Relaxed point defects in TiSi17N24 (Pm)

Each is one defect in a periodic cell, named by the atoms that it adds and removes. Nearby atoms may have rearranged, and its site needn't be the most stable one. Unless it was free, the lattice is the bulk crystal's, which may come from another functional.

N in place of one Ti atom (N73Si51Ti2, charge -2, atomic moments summing to 0.7 μB), loosely relaxed in r2SCAN:
126
Lattice="0 -8.7553 0 -6.6109 0 -11.4376 6.6739 0 -11.474" pbc="T T T"
N -0.168 0 -20.508
Si -1.116 -7.309 -20.449
N -0.151 -5.843 -20.431
Si -1.11 -4.377 -20.428
N -0.151 -2.911 -20.431
Si -1.116 -1.446 -20.449
Ti 1.167 -5.991 -17.727
N 0.123 -4.377 -17.661
Ti 1.167 -2.763 -17.727
N 0.013 -7.556 -17.573
N 0.012 -1.198 -17.572
N 0.644 0.001 -17.6
Si -1.691 -7.332 -17.474
Si -1.563 -4.377 -17.484
Si -1.691 -1.422 -17.474
N -2.048 -5.841 -16.66
N -2.048 -2.913 -16.659
N -2.216 0.001 -16.652
N 2.315 -5.849 -16.199
N 2.315 -2.904 -16.199
N 2.427 0.001 -16.152
Si 2.797 -7.341 -15.439
Si 2.774 -4.377 -15.449
Si 2.798 -1.413 -15.439
Si -2.687 -5.838 -15.047
Si -2.687 -2.917 -15.047
Si -2.738 0.001 -15.013
N -2.15 -4.377 -14.262
N -2.163 -7.297 -14.249
N -2.163 -1.458 -14.249
N 2.048 -4.377 -13.858
N 2.065 -7.281 -13.834
N 2.065 -1.473 -13.834
Si 5.185 -7.288 -13.665
Si 5.178 -4.377 -13.674
Si 5.185 -1.467 -13.665
Si 1.593 0.001 -13.063
Si 1.586 -5.835 -13.047
Si 1.586 -2.919 -13.047
N -0.161 -5.835 -12.889
Si -1.117 -4.377 -12.853
N -0.161 -2.919 -12.889
N -0.157 0 -12.891
Si -1.116 -7.297 -12.847
N 4.735 -5.829 -12.814
N 4.735 -2.925 -12.814
Si -1.116 -1.457 -12.847
N 4.738 0 -12.822
N -4.34 -5.831 -12.513
N -4.34 -2.924 -12.514
N -4.339 0 -12.507
Si -3.886 -7.293 -11.678
Si -3.884 -4.377 -11.682
Si -3.886 -1.462 -11.678
N -2.159 -7.296 -11.457
N 2.279 -5.82 -11.451
N -2.16 -4.377 -11.464
N 2.279 -2.934 -11.451
N -2.159 -1.458 -11.457
N 2.278 0 -11.459
Si 3.998 0 -11.251
Si 3.999 -5.832 -11.244
Si 3.999 -2.923 -11.244
N 4.481 -7.291 -10.431
N 4.5 -4.377 -10.42
N 4.481 -1.464 -10.431
N -4.723 -7.282 -10.179
N -4.724 -1.473 -10.179
N 0.277 -7.288 -10.117
Si 1.21 -5.832 -10.103
N -4.692 -4.377 -10.147
N 0.265 -4.377 -10.1
Si 1.21 -2.923 -10.103
N 0.277 -1.467 -10.117
Si 1.207 0 -10.112
Si -1.444 -7.305 -9.866
Si -1.457 -4.377 -9.876
Si -1.444 -1.449 -9.866
Si -5.082 -5.846 -9.276
Si -5.082 -2.908 -9.276
Si -5.069 0 -9.245
N -1.869 -5.837 -9.039
N -1.869 -2.918 -9.039
N -1.789 0 -9.015
N 2.171 -5.831 -8.659
N 2.172 -2.924 -8.659
N 2.162 0.001 -8.663
Si 2.655 -7.295 -7.865
Si 2.68 -4.377 -7.853
Si 2.655 -1.459 -7.865
N -4.311 -5.83 -7.754
N -4.311 -2.925 -7.754
N -4.263 0 -7.845
N 4.373 -7.296 -7.67
N 4.395 -4.377 -7.652
N 4.373 -1.459 -7.67
Si -2.626 -5.847 -7.459
Si -2.626 -2.907 -7.459
Si -2.688 0 -7.457
N -2.122 -7.289 -6.634
N -2.137 -4.377 -6.636
N -2.122 -1.465 -6.634
N 1.96 -7.295 -6.266
N 1.975 -4.377 -6.264
N 1.96 -1.459 -6.266
Si 1.518 -5.834 -5.421
Si 1.517 -2.92 -5.421
Si 1.511 0.001 -5.411
Si -1.162 -7.293 -5.197
N -0.194 -5.831 -5.22
Si -1.158 -4.377 -5.199
N -0.194 -2.923 -5.221
Si -1.162 -1.462 -5.197
N -0.204 0.001 -5.214
N -2.128 -7.248 -3.769
N 2.205 -5.838 -3.825
N -2.165 -4.377 -3.788
N 2.205 -2.916 -3.825
N -2.128 -1.506 -3.769
N 2.164 0.001 -3.801
Si 1.186 -5.836 -2.424
N 0.239 -4.377 -2.37
Si 1.185 -2.919 -2.424
Si 1.166 0.001 -2.398
N 0.243 -7.29 -2.337
N 0.243 -1.464 -2.337

N in place of one Ti atom (N73Si51Ti2, charge -4, atomic moments summing to 0.7 μB), loosely relaxed in r2SCAN:
126
Lattice="0 -8.7553 0 -6.6109 0 -11.4376 6.6739 0 -11.474" pbc="T T T"
N -0.14 -5.776 -20.689
N -0.153 -0.082 -20.69
Si -1.101 -4.379 -20.489
N -0.144 -2.931 -20.517
Si -1.107 -1.473 -20.464
Si -0.958 -7.319 -20.273
N 0.257 -7.262 -18.813
Ti 1.225 -5.989 -17.721
Ti 1.17 -2.792 -17.706
N 0.047 -1.459 -17.675
N 0.131 -4.435 -17.626
N -0.081 -7.385 -17.505
Si -1.551 -4.407 -17.478
Si -1.575 -1.488 -17.488
Si -1.771 -7.354 -17.417
N -2.104 -2.962 -16.662
N -2.143 -5.844 -16.639
N -2.208 -0.069 -16.64
N 2.371 -5.862 -16.156
N 2.342 -2.92 -16.156
N 2.379 0.001 -16.184
Si 2.774 -1.406 -15.453
Si 2.796 -7.365 -15.437
Si 2.793 -4.386 -15.423
Si -2.694 -2.942 -15.056
Si -2.716 -5.851 -15.026
Si -2.733 -0.035 -15.018
N -2.171 -7.32 -14.244
N -2.165 -4.397 -14.242
N -2.171 -1.486 -14.238
N 2.076 -7.3 -13.818
N 2.06 -4.39 -13.833
N 2.068 -1.472 -13.825
Si 5.179 -7.302 -13.634
Si 5.176 -4.39 -13.637
Si 5.17 -1.468 -13.644
Si 1.584 -2.924 -13.05
Si 1.601 -5.852 -13.032
Si 1.603 -0.01 -13.041
N -0.155 -5.851 -12.895
Si -1.11 -4.393 -12.856
N -0.162 -2.933 -12.905
Si -1.114 -1.473 -12.851
N -0.156 -0.014 -12.89
Si -1.115 -7.312 -12.849
N 4.737 -5.845 -12.779
N 4.724 -2.93 -12.797
N 4.735 -0.007 -12.784
N -4.328 -5.843 -12.498
N -4.324 -2.926 -12.514
N -4.328 -0.007 -12.498
Si -3.88 -7.305 -11.651
Si -3.863 -4.379 -11.68
Si -3.87 -1.468 -11.669
N -2.148 -7.305 -11.452
N -2.14 -4.385 -11.463
N 2.248 -2.933 -11.454
N -2.143 -1.467 -11.455
N 2.278 -5.844 -11.437
N 2.279 -0.004 -11.44
Si 4.01 -8.743 -11.186
Si 4.006 -5.869 -11.186
Si 3.961 -2.926 -11.235
N 4.422 -4.369 -10.409
N 4.423 -1.489 -10.409
N 4.473 -7.302 -10.343
N -4.634 -4.364 -10.157
N -4.659 -1.482 -10.165
N -4.672 -7.298 -10.143
N 0.28 -7.303 -10.108
Si 1.215 -5.845 -10.091
N 0.273 -4.387 -10.1
Si 1.21 -2.931 -10.089
N 0.276 -1.475 -10.104
Si 1.211 -0.012 -10.098
Si -1.44 -7.316 -9.856
Si -1.445 -4.384 -9.87
Si -1.446 -1.456 -9.855
Si -5.063 -5.827 -9.284
Si -5.063 -2.914 -9.276
Si -5.063 -0.026 -9.215
N -1.827 -5.844 -9.031
N -1.846 -2.928 -9.029
N -1.805 -0.007 -9.006
N 2.158 -5.843 -8.639
N 2.167 -2.937 -8.644
N 2.141 -0.016 -8.64
Si 2.661 -7.312 -7.861
Si 2.677 -1.47 -7.852
N -4.256 -5.748 -7.792
Si 2.703 -4.391 -7.848
N -4.297 -2.916 -7.771
N -4.288 -0.025 -7.787
N 4.424 -4.406 -7.666
N 4.381 -1.472 -7.674
N 4.349 -7.321 -7.627
Si -2.612 -5.834 -7.46
Si -2.636 -2.911 -7.454
Si -2.711 -0.004 -7.433
N -2.118 -7.288 -6.623
N -2.108 -4.372 -6.622
N -2.112 -1.471 -6.622
N 1.953 -7.308 -6.251
N 1.965 -4.389 -6.261
N 1.947 -1.471 -6.263
Si 1.518 -5.845 -5.407
Si 1.523 -2.929 -5.413
Si 1.512 -0.015 -5.402
Si -1.166 -7.3 -5.178
N -0.196 -5.839 -5.201
Si -1.153 -4.38 -5.176
N -0.191 -2.926 -5.192
Si -1.166 -1.467 -5.177
N -0.204 -0.006 -5.199
N 2.176 -5.85 -3.796
N -2.142 -4.385 -3.755
N 2.191 -2.93 -3.809
N -2.137 -1.49 -3.753
N 2.16 -0.012 -3.786
N -2.122 -7.282 -3.743
Si 1.177 -5.846 -2.389
Si 1.182 -2.925 -2.405
Si 1.167 -0.009 -2.379
N 0.242 -7.302 -2.302
N 0.239 -4.385 -2.324
N 0.237 -1.471 -2.313

N in place of one Ti atom (N73Si51Ti2, charge -6, atomic moments summing to 0.8 μB), loosely relaxed in r2SCAN:
126
Lattice="0 -8.7553 0 -6.6109 0 -11.4376 6.6739 0 -11.474" pbc="T T T"
N -0.171 -3.034 -20.916
N -0.199 -8.677 -20.692
Si -1.118 -7.288 -20.456
N -0.159 -5.834 -20.537
Si -1.108 -4.387 -20.523
Si -0.938 -1.5 -20.268
N 0.211 -1.755 -19.004
N 0.063 -7.201 -17.663
Ti 1.187 -5.833 -17.674
Ti 1.236 -2.758 -17.736
N 0.014 -1.22 -17.652
Si -1.545 -7.258 -17.495
Si -1.573 -4.339 -17.487
N 0.071 -4.312 -17.538
Si -1.633 -1.387 -17.476
N -2.168 -8.696 -16.652
N -2.169 -5.795 -16.688
N -2.159 -2.879 -16.672
N 2.417 -8.748 -16.148
N 2.383 -5.826 -16.112
N 2.398 -2.886 -16.097
Si 2.788 -7.336 -15.441
Si 2.802 -4.354 -15.409
Si 2.805 -1.393 -15.423
Si -2.71 -8.724 -15.052
Si -2.697 -5.812 -15.074
Si -2.701 -2.894 -15.063
N -2.164 -4.354 -14.259
N -2.167 -1.435 -14.251
N -2.17 -7.267 -14.249
N 2.065 -7.28 -13.812
N 2.064 -4.365 -13.808
N 2.076 -1.449 -13.797
Si 5.18 -7.296 -13.632
Si 5.184 -4.373 -13.626
Si 5.189 -1.459 -13.62
Si 1.575 -5.829 -13.05
Si 1.599 -8.742 -13.037
Si 1.597 -2.901 -13.028
N -0.163 -8.739 -12.89
Si -1.127 -7.282 -12.855
N -0.173 -5.821 -12.907
Si -1.12 -4.359 -12.867
N -0.161 -2.902 -12.897
Si -1.122 -1.442 -12.853
N 4.744 -8.754 -12.77
N 4.732 -5.834 -12.784
N 4.742 -2.92 -12.769
N -4.318 -5.845 -12.504
N -4.32 -2.921 -12.49
N -4.323 -0.004 -12.488
Si -3.874 -4.388 -11.658
Si -3.889 -7.302 -11.634
Si -3.887 -1.459 -11.628
N -2.15 -7.293 -11.454
N 2.231 -5.835 -11.454
N -2.14 -4.373 -11.469
N -2.148 -1.454 -11.453
N 2.269 -8.746 -11.436
N 2.269 -2.913 -11.434
Si 3.941 -5.845 -11.233
Si 3.999 -2.892 -11.182
Si 4 -0.025 -11.178
N 4.395 -7.277 -10.404
N 4.362 -4.406 -10.41
N 4.446 -1.46 -10.345
N -4.636 -4.409 -10.155
Si 1.205 -8.742 -10.096
N -4.676 -7.309 -10.141
N 0.266 -7.282 -10.114
Si 1.202 -5.828 -10.088
N 0.27 -4.372 -10.114
Si 1.208 -2.911 -10.092
N -4.673 -1.462 -10.131
N 0.279 -1.451 -10.123
Si -1.453 -7.304 -9.853
Si -1.447 -4.374 -9.872
Si -1.437 -1.441 -9.856
Si -5.066 -5.857 -9.272
Si -5.104 -2.92 -9.253
Si -5.117 -0.03 -9.145
N -1.789 -8.753 -9.001
N -1.835 -5.831 -9.028
N -1.785 -2.912 -9.029
N 2.112 -8.739 -8.632
N 2.143 -5.822 -8.636
N 2.128 -2.91 -8.632
Si 2.699 -4.361 -7.856
N -4.266 -8.737 -7.768
Si 2.673 -7.289 -7.847
N -4.284 -5.854 -7.789
N -4.204 -3.062 -7.839
Si 2.656 -1.442 -7.848
N 4.365 -7.278 -7.673
N 4.41 -4.351 -7.689
N 4.321 -1.429 -7.644
Si -2.608 -2.932 -7.466
Si -2.646 -5.848 -7.45
Si -2.705 -0.003 -7.422
N -2.088 -7.287 -6.619
N -2.079 -4.391 -6.622
N -2.089 -1.477 -6.622
N 1.938 -7.288 -6.257
N 1.958 -4.366 -6.263
N 1.919 -1.449 -6.253
Si 1.512 -8.746 -5.397
Si 1.532 -5.826 -5.405
Si 1.523 -2.911 -5.402
N -0.198 -8.75 -5.178
Si -1.16 -7.289 -5.168
N -0.179 -5.833 -5.175
Si -1.147 -4.382 -5.169
N -0.188 -2.923 -5.179
Si -1.16 -1.461 -5.168
N 2.173 -8.745 -3.785
N 2.185 -5.827 -3.794
N 2.182 -2.909 -3.79
N -2.114 -7.264 -3.736
N -2.119 -4.373 -3.739
N -2.099 -1.47 -3.726
Si 1.189 -5.839 -2.388
Si 1.19 -2.917 -2.378
Si 1.185 0.001 -2.374
N 0.248 -7.295 -2.298
N 0.249 -4.378 -2.305
N 0.254 -1.46 -2.292

N in place of one Si atom (N73Si50Ti3, charge +1), loosely relaxed in r2SCAN:
126
Lattice="0 -8.7553 0 -6.6109 0 -11.4376 6.6739 0 -11.474" pbc="T T T"
N -0.134 -5.865 -20.461
Si -1.106 -4.376 -20.459
N -0.13 -2.888 -20.463
Si -1.134 -7.332 -20.4
Si -1.134 -1.423 -20.4
N -0.207 0 -20.19
Ti 1.09 -8.751 -18.017
Ti 1.158 -5.841 -17.67
Ti 1.157 -2.91 -17.67
N 0.032 -7.31 -17.606
N 0.041 -4.375 -17.635
N 0.033 -1.439 -17.608
Si -1.678 -7.293 -17.458
Si -1.663 -4.376 -17.472
Si -1.678 -1.459 -17.457
N -2.123 -8.754 -16.638
N -2.108 -5.83 -16.631
N -2.107 -2.923 -16.63
N 2.288 -8.754 -16.374
N 2.322 -5.825 -16.2
N 2.322 -2.927 -16.199
Si 2.761 -7.329 -15.485
Si 2.761 -1.423 -15.484
Si 2.804 -4.376 -15.409
Si -2.736 -8.754 -15.027
Si -2.726 -5.831 -15.021
Si -2.726 -2.921 -15.021
N -2.199 -7.295 -14.232
N -2.202 -4.376 -14.22
N -2.199 -1.458 -14.23
N 2.033 -7.308 -13.899
N 2.048 -4.376 -13.86
N 2.032 -1.445 -13.898
Si 5.14 -7.297 -13.68
Si 5.168 -4.378 -13.655
Si 5.141 -1.457 -13.679
Si 1.587 -8.754 -13.056
Si 1.588 -5.844 -13.061
Si 1.588 -2.91 -13.06
N -0.159 -8.754 -12.905
Si -1.105 -7.295 -12.878
N -0.16 -5.835 -12.904
Si -1.12 -4.376 -12.856
N -0.16 -2.918 -12.904
Si -1.105 -1.459 -12.876
N 4.69 -8.754 -12.846
N 4.701 -5.84 -12.838
N 4.701 -2.914 -12.838
N -4.382 0 -12.529
N -4.435 -5.861 -12.388
N -4.435 -2.891 -12.387
Si -3.84 -7.342 -11.727
Si -3.84 -1.412 -11.725
Si -3.895 -4.377 -11.623
N -2.145 -7.3 -11.473
N 2.284 -5.842 -11.468
N -2.169 -4.377 -11.461
N 2.285 -2.912 -11.467
N -2.145 -1.454 -11.472
N 2.279 0.001 -11.466
Si 4.007 -5.845 -11.246
Si 4.008 -2.909 -11.246
Si 4.003 0.001 -11.248
N 4.513 -7.304 -10.427
N 4.513 -4.378 -10.444
N 4.513 -1.449 -10.427
Si 1.222 -8.754 -10.106
N 0.287 -7.287 -10.12
Si 1.223 -5.829 -10.11
N 0.266 -4.377 -10.116
Si 1.223 -2.925 -10.111
N 0.288 -1.466 -10.12
N -4.523 -7.525 -10.045
N -4.64 -4.381 -10.05
N -4.52 -1.224 -10.04
Si -1.414 -7.285 -9.899
Si -1.447 -4.377 -9.885
Si -1.413 -1.468 -9.898
N -4.568 -8.754 -9.363
Si -5.086 -5.881 -9.193
Si -5.084 -2.879 -9.195
N -1.785 -8.754 -9.064
N -1.878 -5.841 -9.046
N -1.878 -2.913 -9.047
N 2.161 -5.829 -8.657
N 2.161 -2.925 -8.658
N 2.163 0 -8.651
N -4.241 -0.002 -8.058
Si 2.667 -4.377 -7.855
Si 2.641 -7.288 -7.85
Si 2.642 -1.467 -7.85
N -4.309 -5.897 -7.693
N 4.398 -4.377 -7.671
N -4.309 -2.863 -7.695
N 4.351 -7.257 -7.635
N 4.351 -1.498 -7.634
Si -2.6 -5.84 -7.462
Si -2.6 -2.915 -7.462
Si -2.518 -0.001 -7.52
N -2.138 -7.309 -6.652
N -2.139 -1.447 -6.65
N -2.143 -4.377 -6.635
N 1.952 -7.291 -6.251
N 1.952 -1.463 -6.251
N 1.98 -4.377 -6.242
Si 1.517 -5.836 -5.394
Si 1.518 -2.918 -5.394
Si 1.514 0 -5.418
Si -1.157 -7.302 -5.194
N -0.213 -5.839 -5.226
Si -1.152 -4.378 -5.191
N -0.212 -2.916 -5.227
Si -1.156 -1.454 -5.194
N -0.209 0 -5.224
N -2.189 -7.31 -3.809
N 2.169 -5.837 -3.773
N -2.153 -4.377 -3.782
N 2.168 -2.917 -3.774
N -2.188 -1.444 -3.807
N 2.165 0.001 -3.813
N 0.198 -7.297 -2.363
Si 1.141 -5.844 -2.382
Si 1.142 -2.911 -2.382
N 0.199 -1.457 -2.362
Si 1.127 0.001 -2.446
N 0.223 -4.377 -2.321

N in place of one Si atom (N73Si50Ti3, charge -1), loosely relaxed in r2SCAN:
126
Lattice="0 -8.7553 0 -6.6109 0 -11.4376 6.6739 0 -11.474" pbc="T T T"
Si -1.134 -7.329 -20.365
N -0.171 -5.847 -20.414
Si -1.122 -4.376 -20.417
N -0.169 -2.907 -20.413
Si -1.132 -1.424 -20.365
N -0.236 -8.753 -20.118
Ti 1.016 -8.752 -18.312
N 0.026 -7.301 -17.661
Ti 1.152 -5.849 -17.707
Ti 1.152 -2.902 -17.708
N 0.028 -1.448 -17.662
N 0.035 -4.375 -17.622
Si -1.672 -7.293 -17.457
Si -1.661 -4.376 -17.459
Si -1.67 -1.459 -17.458
N -2.112 -8.754 -16.625
N -2.105 -5.832 -16.618
N -2.104 -2.92 -16.618
N 2.282 -8.753 -16.415
N 2.312 -5.828 -16.211
N 2.312 -2.924 -16.212
Si 2.744 -7.349 -15.518
Si 2.743 -1.403 -15.518
Si 2.787 -4.376 -15.425
N 4.479 -7.306 -15.269
N 4.478 -1.447 -15.269
Si -2.726 -8.754 -15.011
Si -2.719 -5.835 -15.008
Si -2.719 -2.917 -15.008
N -2.182 -7.294 -14.222
N -2.189 -4.376 -14.217
N -2.182 -1.459 -14.223
N 2.028 -7.309 -13.907
N 2.038 -4.376 -13.866
N 2.028 -1.443 -13.907
Si 5.149 -7.299 -13.677
Si 5.17 -4.377 -13.656
Si 5.149 -1.456 -13.677
Si 1.581 -8.754 -13.063
Si 1.585 -5.847 -13.066
Si 1.585 -2.905 -13.066
N -0.162 -8.754 -12.887
N -0.161 -5.835 -12.89
N -0.161 -2.918 -12.89
Si -1.118 -7.297 -12.839
N 4.717 -5.84 -12.828
Si -1.124 -4.377 -12.837
N 4.716 -2.914 -12.827
Si -1.118 -1.456 -12.84
N 4.704 0.001 -12.834
N -4.331 0 -12.527
N -4.403 -5.85 -12.426
N -4.401 -2.909 -12.428
Si -3.875 -7.324 -11.659
Si -3.876 -1.433 -11.66
Si -3.908 -4.379 -11.62
N 2.293 -8.754 -11.474
N 2.299 -5.839 -11.476
N 2.299 -2.915 -11.476
N -2.15 -7.306 -11.436
N -2.173 -4.378 -11.444
N -2.15 -1.448 -11.438
Si 4.014 -8.754 -11.238
Si 4.019 -5.845 -11.235
Si 4.02 -2.909 -11.234
N 4.517 -7.306 -10.411
N 4.508 -4.377 -10.424
N 4.518 -1.447 -10.411
N 0.307 -7.28 -10.16
N 0.306 -1.474 -10.161
N -4.689 -7.429 -10.116
Si 1.228 -5.828 -10.126
N -4.698 -4.379 -10.076
N 0.274 -4.377 -10.135
Si 1.228 -2.926 -10.126
N -4.693 -1.333 -10.125
Si 1.225 0 -10.118
Si -1.391 -7.296 -9.874
Si -1.441 -4.377 -9.873
Si -1.392 -1.46 -9.875
N -4.149 -8.744 -9.503
Si -5.124 -5.918 -9.247
Si -5.122 -2.835 -9.249
N -1.844 -5.842 -9.023
N -1.843 -2.913 -9.022
N -1.597 0 -8.973
N 2.142 -5.827 -8.656
N 2.143 -2.927 -8.656
N 2.142 0.001 -8.648
N -4.123 -8.752 -8.124
Si 2.624 -7.287 -7.842
Si 2.649 -4.377 -7.846
Si 2.624 -1.467 -7.842
N -4.322 -5.906 -7.728
N -4.322 -2.854 -7.728
N 4.317 -7.248 -7.619
N 4.367 -4.377 -7.646
N 4.318 -1.506 -7.62
Si -2.618 -5.85 -7.461
Si -2.619 -2.905 -7.462
Si -2.49 0 -7.504
N -2.13 -7.296 -6.627
N -2.168 -4.378 -6.628
N -2.132 -1.459 -6.626
N 1.927 -7.292 -6.245
N 1.957 -4.377 -6.239
N 1.927 -1.462 -6.245
Si 1.508 -5.835 -5.386
Si 1.508 -2.919 -5.387
Si 1.501 0.001 -5.401
Si -1.164 -7.296 -5.181
N -0.217 -5.832 -5.204
Si -1.169 -4.378 -5.19
N -0.218 -2.923 -5.205
Si -1.165 -1.459 -5.181
N -0.219 0 -5.204
N 2.174 -5.837 -3.778
N -2.167 -4.377 -3.776
N 2.174 -2.917 -3.779
N 2.171 0.001 -3.805
N 0.21 -7.299 -2.353
Si 1.156 -5.842 -2.378
Si 1.157 -2.913 -2.378
N 0.21 -1.457 -2.353
Si 1.158 -0.001 -2.408
N 0.224 -4.377 -2.328

N in place of one Si atom (N73Si50Ti3, charge -3), loosely relaxed in r2SCAN:
126
Lattice="0 -8.7553 0 -6.6109 0 -11.4376 6.6739 0 -11.474" pbc="T T T"
N -0.196 -5.863 -20.462
Si -1.191 -7.334 -20.419
Si -1.136 -4.4 -20.433
N -0.195 -2.946 -20.43
Si -1.201 -1.49 -20.413
N -0.409 -0.039 -20.319
Ti 0.989 -0.03 -18.802
N 0.033 -7.393 -17.84
Ti 1.207 -5.97 -17.708
Ti 1.159 -2.922 -17.743
N 0.052 -1.493 -17.746
N 0.08 -4.47 -17.611
Si -1.628 -7.341 -17.518
Si -1.608 -4.424 -17.471
Si -1.615 -1.504 -17.491
N -2.092 -0.035 -16.663
N -2.078 -5.89 -16.644
N -2.071 -2.963 -16.638
N 2.342 -0.011 -16.302
N 2.348 -5.863 -16.188
N 2.322 -2.932 -16.208
Si 2.78 -7.381 -15.479
Si 2.753 -1.414 -15.495
Si 2.786 -4.387 -15.433
N -4.399 -5.853 -15.202
Si -2.677 -5.876 -15.032
Si -2.702 -2.953 -15.035
Si -2.691 -0.031 -15.047
N -2.15 -4.416 -14.251
N -2.153 -1.488 -14.263
N -2.15 -7.333 -14.247
N 2.047 -7.32 -13.869
N 2.033 -4.399 -13.866
N 2.038 -1.477 -13.875
Si 5.184 -4.399 -13.655
Si 5.178 -1.483 -13.657
Si 5.176 -7.317 -13.643
Si 1.57 -5.865 -13.065
Si 1.569 -2.932 -13.068
Si 1.575 -0.021 -13.064
N -0.173 -5.863 -12.884
N -0.169 -2.946 -12.901
Si -1.119 -1.48 -12.863
N -0.163 -0.021 -12.898
Si -1.13 -7.327 -12.839
N 4.725 -5.852 -12.808
Si -1.134 -4.402 -12.839
N 4.721 -2.944 -12.815
N 4.723 -0.025 -12.809
N -4.269 -3.001 -12.609
N -4.336 -0.018 -12.491
N -4.406 -5.904 -12.393
Si -3.896 -1.53 -11.687
Si -3.904 -7.372 -11.561
Si -3.917 -4.397 -11.642
N 2.258 -5.84 -11.471
N 2.255 -2.943 -11.473
N -2.146 -1.469 -11.485
N 2.259 -0.014 -11.466
N -2.159 -7.323 -11.443
N -2.177 -4.399 -11.448
Si 3.975 -5.853 -11.242
Si 3.972 -2.943 -11.248
Si 3.98 -0.023 -11.234
N 4.437 -7.306 -10.433
N 4.45 -4.396 -10.419
N 4.426 -1.495 -10.426
N -4.711 -1.638 -10.316
N 0.272 -7.288 -10.13
Si 1.195 -5.831 -10.115
N -4.723 -4.379 -10.117
N 0.247 -4.38 -10.129
Si 1.191 -2.928 -10.116
N 0.265 -1.472 -10.136
Si 1.192 -0.007 -10.112
Si -1.441 -7.286 -9.875
N -4.548 -7.231 -9.938
Si -1.469 -4.374 -9.871
Si -1.462 -1.46 -9.903
Si -5.12 -2.844 -9.339
Si -5.125 -5.784 -9.219
N -1.857 -5.83 -9.016
N -1.859 -2.91 -9.03
N -1.747 0.001 -9.019
N -4.603 -8.298 -8.924
N 2.116 -5.829 -8.652
N 2.118 -2.931 -8.653
N 2.112 -0.002 -8.643
Si 2.655 -4.381 -7.851
Si 2.601 -7.288 -7.839
N -4.326 -2.631 -7.768
Si 2.612 -1.469 -7.843
N -3.954 -8.117 -7.707
N -4.31 -5.564 -7.705
N 4.284 -7.251 -7.648
N 4.368 -4.405 -7.649
N 4.292 -1.554 -7.629
Si -2.635 -2.824 -7.468
Si -2.382 -8.642 -7.413
Si -2.611 -5.773 -7.437
N -1.933 -7.175 -6.6
N -2.129 -4.294 -6.619
N -2.056 -1.4 -6.624
N 1.958 -4.372 -6.25
N 1.907 -1.446 -6.256
N 1.914 -7.282 -6.235
Si 1.514 -8.748 -5.384
Si 1.534 -5.815 -5.366
Si 1.512 -2.91 -5.413
Si -1.154 -4.335 -5.171
N -0.199 -2.889 -5.177
N -0.193 -8.726 -5.142
Si -1.1 -7.236 -5.107
N -0.17 -5.768 -5.117
Si -1.146 -1.428 -5.144
N -2.163 -4.375 -3.767
N 2.192 -2.934 -3.834
N -2.169 -1.476 -3.764
N 2.198 -0.017 -3.796
N -2.153 -7.288 -3.75
Si 1.188 -5.873 -2.358
Si 1.189 -2.955 -2.428
Si 1.19 -0.024 -2.383
N 0.232 -7.324 -2.339
N 0.237 -4.41 -2.336
N 0.24 -1.49 -2.347
